Relaxed structures: Ni3In with Pt on 4 of 18 Ni sites and Zn on 1 of 6 In sites

The cell and atoms relaxed within their starting symmetry. The learned potential PET-MAD chose the sites of any additives.

The crystal (In5Ni14Pt4Zn), relaxed in r2SCAN:
{"group": "C2", "cell": {"a": 10.12, "b": 9.246, "c": 6.871, "beta": 96.16}, "sites": [["In", "2b", 0, 0.2375, 0.5], ["In", "4c", 0.1582, 0.921, 0.3369], ["In", "4c", 0.1591, 0.7458, 0.8307], ["Ni", "2a", 0, 0.9257, 0], ["Ni", "2b", 0, 0.737, 0.5], ["Ni", "4c", 0.0768, 0.16, 0.1522], ["Ni", "4c", 0.0789, 0.5058, 0.6589], ["Ni", "4c", 0.0853, 0.6605, 0.1735], ["Ni", "4c", 0.0898, 0.0041, 0.6861], ["Ni", "4c", 0.2401, 0.662, 0.4883], ["Ni", "4c", 0.2454, 0.0047, 0.9971], ["Pt", "4c", 0.1631, 0.4183, 0.3266], ["Pt", "4c", 0.166, 0.254, 0.8392], ["Zn", "2a", 0, 0.4273, 0]]}
